Relaxed structures from a DFT study of Cu (Fm-3m); in compression along [110]

They can include metastable forms, forms that only their symmetry keeps from distorting, and reference structures, such as a clean host or a free molecule. Many lattices were held, and may come from another functional.

The crystal (Cu), relaxed in r2SCAN with its compressive strain held at 0.8% and its other strains free:
{"group": "Immm", "cell": {"a": 2.507, "b": 2.524, "c": 3.596}, "sites": [["Cu", "2a", 0, 0, 0]]}

The crystal (Cu), relaxed in r2SCAN with its compressive strain held at 2% and its other strains free:
{"group": "Immm", "cell": {"a": 2.476, "b": 2.52, "c": 3.63}, "sites": [["Cu", "2a", 0, 0, 0]]}

The crystal (Cu), relaxed in r2SCAN with its compressive strain held at 4% and its other strains free:
{"group": "Immm", "cell": {"a": 2.426, "b": 2.516, "c": 3.682}, "sites": [["Cu", "2a", 0, 0, 0]]}

The crystal (Cu), relaxed in r2SCAN with its compressive strain held at 6% and its other strains free:
{"group": "Immm", "cell": {"a": 2.375, "b": 2.511, "c": 3.732}, "sites": [["Cu", "2a", 0, 0, 0]]}

The crystal (Cu), relaxed in r2SCAN with its compressive strain held at 8% and its other strains free:
{"group": "Immm", "cell": {"a": 2.325, "b": 2.508, "c": 3.78}, "sites": [["Cu", "2a", 0, 0, 0]]}

The crystal (Cu), relaxed in r2SCAN with its compressive strain held at 10% and its other strains free:
{"group": "Immm", "cell": {"a": 2.274, "b": 2.501, "c": 3.833}, "sites": [["Cu", "2a", 0, 0, 0]]}

The crystal (Cu), relaxed in r2SCAN with its compressive strain held at 12% and its other strains free:
{"group": "Immm", "cell": {"a": 2.224, "b": 2.504, "c": 3.875}, "sites": [["Cu", "2a", 0, 0, 0]]}

The crystal (Cu), relaxed in r2SCAN with its compressive strain held at 14% and its other strains free:
{"group": "Immm", "cell": {"a": 2.173, "b": 2.502, "c": 3.92}, "sites": [["Cu", "2a", 0, 0, 0]]}

The crystal (Cu), relaxed in r2SCAN with its compressive strain held at 16% and its other strains free:
{"group": "Immm", "cell": {"a": 2.122, "b": 2.51, "c": 3.953}, "sites": [["Cu", "2a", 0, 0, 0]]}

The crystal (Cu), relaxed in r2SCAN with its compressive strain held at 18% and its other strains free:
{"group": "Immm", "cell": {"a": 2.072, "b": 2.508, "c": 4.003}, "sites": [["Cu", "2a", 0, 0, 0]]}

The crystal (Cu), relaxed in r2SCAN with its compressive strain held at 20% and its other strains free:
{"group": "Immm", "cell": {"a": 2.021, "b": 2.527, "c": 4.023}, "sites": [["Cu", "2a", 0, 0, 0]]}

The crystal (Cu), relaxed in r2SCAN with its compressive strain held at 22% and its other strains free:
{"group": "Immm", "cell": {"a": 1.971, "b": 2.513, "c": 4.091}, "sites": [["Cu", "2a", 0, 0, 0]]}

The crystal (Cu), relaxed in r2SCAN with its compressive strain held at 24% and its other strains free:
{"group": "Immm", "cell": {"a": 1.92, "b": 2.542, "c": 4.098}, "sites": [["Cu", "2a", 0, 0, 0]]}

The crystal (Cu), relaxed in r2SCAN with its compressive strain held at 26% and its other strains free:
{"group": "Immm", "cell": {"a": 1.87, "b": 2.525, "c": 4.176}, "sites": [["Cu", "2a", 0, 0, 0]]}

The crystal (Cu), relaxed in r2SCAN with its compressive strain held at 28% and its other strains free:
{"group": "Immm", "cell": {"a": 1.819, "b": 2.564, "c": 4.174}, "sites": [["Cu", "2a", 0, 0, 0]]}

The crystal (Cu), relaxed in r2SCAN with its compressive strain held at 30% and its other strains free:
{"group": "Immm", "cell": {"a": 1.769, "b": 2.55, "c": 4.253}, "sites": [["Cu", "2a", 0, 0, 0]]}

The crystal (Cu), relaxed in PBEsol with its compressive strain held at 0.8% and its other strains free:
{"group": "Immm", "cell": {"a": 2.499, "b": 2.517, "c": 3.585}, "sites": [["Cu", "2a", 0, 0, 0]]}

The crystal (Cu), relaxed in PBEsol with its compressive strain held at 2% and its other strains free:
{"group": "Immm", "cell": {"a": 2.469, "b": 2.514, "c": 3.618}, "sites": [["Cu", "2a", 0, 0, 0]]}

The crystal (Cu), relaxed in PBEsol with its compressive strain held at 4% and its other strains free:
{"group": "Immm", "cell": {"a": 2.419, "b": 2.511, "c": 3.668}, "sites": [["Cu", "2a", 0, 0, 0]]}

The crystal (Cu), relaxed in PBEsol with its compressive strain held at 6% and its other strains free:
{"group": "Immm", "cell": {"a": 2.368, "b": 2.506, "c": 3.718}, "sites": [["Cu", "2a", 0, 0, 0]]}

The crystal (Cu), relaxed in PBEsol with its compressive strain held at 8% and its other strains free:
{"group": "Immm", "cell": {"a": 2.318, "b": 2.504, "c": 3.764}, "sites": [["Cu", "2a", 0, 0, 0]]}

The crystal (Cu), relaxed in PBEsol with its compressive strain held at 10% and its other strains free:
{"group": "Immm", "cell": {"a": 2.268, "b": 2.498, "c": 3.816}, "sites": [["Cu", "2a", 0, 0, 0]]}

The crystal (Cu), relaxed in PBEsol with its compressive strain held at 12% and its other strains free:
{"group": "Immm", "cell": {"a": 2.217, "b": 2.5, "c": 3.854}, "sites": [["Cu", "2a", 0, 0, 0]]}

The crystal (Cu), relaxed in PBEsol with its compressive strain held at 14% and its other strains free:
{"group": "Immm", "cell": {"a": 2.167, "b": 2.498, "c": 3.898}, "sites": [["Cu", "2a", 0, 0, 0]]}

The crystal (Cu), relaxed in PBEsol with its compressive strain held at 16% and its other strains free:
{"group": "Immm", "cell": {"a": 2.116, "b": 2.505, "c": 3.93}, "sites": [["Cu", "2a", 0, 0, 0]]}

The crystal (Cu), relaxed in PBEsol with its compressive strain held at 18% and its other strains free:
{"group": "Immm", "cell": {"a": 2.066, "b": 2.503, "c": 3.978}, "sites": [["Cu", "2a", 0, 0, 0]]}

The crystal (Cu), relaxed in PBEsol with its compressive strain held at 20% and its other strains free:
{"group": "Immm", "cell": {"a": 2.016, "b": 2.52, "c": 3.997}, "sites": [["Cu", "2a", 0, 0, 0]]}

The crystal (Cu), relaxed in PBEsol with its compressive strain held at 22% and its other strains free:
{"group": "Immm", "cell": {"a": 1.965, "b": 2.511, "c": 4.059}, "sites": [["Cu", "2a", 0, 0, 0]]}

The crystal (Cu), relaxed in PBEsol with its compressive strain held at 24% and its other strains free:
{"group": "Immm", "cell": {"a": 1.915, "b": 2.541, "c": 4.061}, "sites": [["Cu", "2a", 0, 0, 0]]}

The crystal (Cu), relaxed in PBEsol with its compressive strain held at 26% and its other strains free:
{"group": "Immm", "cell": {"a": 1.864, "b": 2.524, "c": 4.14}, "sites": [["Cu", "2a", 0, 0, 0]]}

The crystal (Cu), relaxed in PBEsol with its compressive strain held at 28% and its other strains free:
{"group": "Immm", "cell": {"a": 1.814, "b": 2.564, "c": 4.136}, "sites": [["Cu", "2a", 0, 0, 0]]}

The crystal (Cu), relaxed in PBEsol with its compressive strain held at 30% and its other strains free:
{"group": "Immm", "cell": {"a": 1.764, "b": 2.554, "c": 4.206}, "sites": [["Cu", "2a", 0, 0, 0]]}

The crystal (Cu), relaxed in RPBE with its compressive strain held at 0.8% and its other strains free:
{"group": "Immm", "cell": {"a": 2.576, "b": 2.595, "c": 3.696}, "sites": [["Cu", "2a", 0, 0, 0]]}

The crystal (Cu), relaxed in RPBE with its compressive strain held at 2% and its other strains free:
{"group": "Immm", "cell": {"a": 2.545, "b": 2.592, "c": 3.728}, "sites": [["Cu", "2a", 0, 0, 0]]}

The crystal (Cu), relaxed in RPBE with its compressive strain held at 4% and its other strains free:
{"group": "Immm", "cell": {"a": 2.493, "b": 2.589, "c": 3.777}, "sites": [["Cu", "2a", 0, 0, 0]]}

The crystal (Cu), relaxed in RPBE with its compressive strain held at 6% and its other strains free:
{"group": "Immm", "cell": {"a": 2.441, "b": 2.584, "c": 3.826}, "sites": [["Cu", "2a", 0, 0, 0]]}

The crystal (Cu), relaxed in RPBE with its compressive strain held at 8% and its other strains free:
{"group": "Immm", "cell": {"a": 2.389, "b": 2.582, "c": 3.873}, "sites": [["Cu", "2a", 0, 0, 0]]}

The crystal (Cu), relaxed in RPBE with its compressive strain held at 10% and its other strains free:
{"group": "Immm", "cell": {"a": 2.337, "b": 2.578, "c": 3.921}, "sites": [["Cu", "2a", 0, 0, 0]]}

The crystal (Cu), relaxed in RPBE with its compressive strain held at 12% and its other strains free:
{"group": "Immm", "cell": {"a": 2.285, "b": 2.576, "c": 3.966}, "sites": [["Cu", "2a", 0, 0, 0]]}

The crystal (Cu), relaxed in RPBE with its compressive strain held at 14% and its other strains free:
{"group": "Immm", "cell": {"a": 2.234, "b": 2.576, "c": 4.006}, "sites": [["Cu", "2a", 0, 0, 0]]}

The crystal (Cu), relaxed in RPBE with its compressive strain held at 16% and its other strains free:
{"group": "Immm", "cell": {"a": 2.182, "b": 2.578, "c": 4.046}, "sites": [["Cu", "2a", 0, 0, 0]]}

The crystal (Cu), relaxed in RPBE with its compressive strain held at 18% and its other strains free:
{"group": "Immm", "cell": {"a": 2.13, "b": 2.582, "c": 4.082}, "sites": [["Cu", "2a", 0, 0, 0]]}

The crystal (Cu), relaxed in RPBE with its compressive strain held at 20% and its other strains free:
{"group": "Immm", "cell": {"a": 2.078, "b": 2.586, "c": 4.119}, "sites": [["Cu", "2a", 0, 0, 0]]}

The crystal (Cu), relaxed in RPBE with its compressive strain held at 22% and its other strains free:
{"group": "Immm", "cell": {"a": 2.026, "b": 2.591, "c": 4.154}, "sites": [["Cu", "2a", 0, 0, 0]]}

The crystal (Cu), relaxed in RPBE with its compressive strain held at 24% and its other strains free:
{"group": "Immm", "cell": {"a": 1.974, "b": 2.597, "c": 4.191}, "sites": [["Cu", "2a", 0, 0, 0]]}

The crystal (Cu), relaxed in RPBE with its compressive strain held at 26% and its other strains free:
{"group": "Immm", "cell": {"a": 1.922, "b": 2.607, "c": 4.225}, "sites": [["Cu", "2a", 0, 0, 0]]}

The crystal (Cu), relaxed in RPBE with its compressive strain held at 28% and its other strains free:
{"group": "Immm", "cell": {"a": 1.87, "b": 2.616, "c": 4.263}, "sites": [["Cu", "2a", 0, 0, 0]]}

The crystal (Cu), relaxed in RPBE with its compressive strain held at 30% and its other strains free:
{"group": "Immm", "cell": {"a": 1.818, "b": 2.629, "c": 4.299}, "sites": [["Cu", "2a", 0, 0, 0]]}
